Relaxed crystal structures

Na4CdP2 (R-3m), relaxed in HSE06:
{"group": "R-3m", "cell": {"a": 5.011, "c": 25.637}, "sites": [["Na", "6c", 0, 0, 0.2065], ["Na", "6c", 0, 0, 0.4088], ["Cd", "3a", 0, 0, 0], ["P", "6c", 0, 0, 0.0936]]}
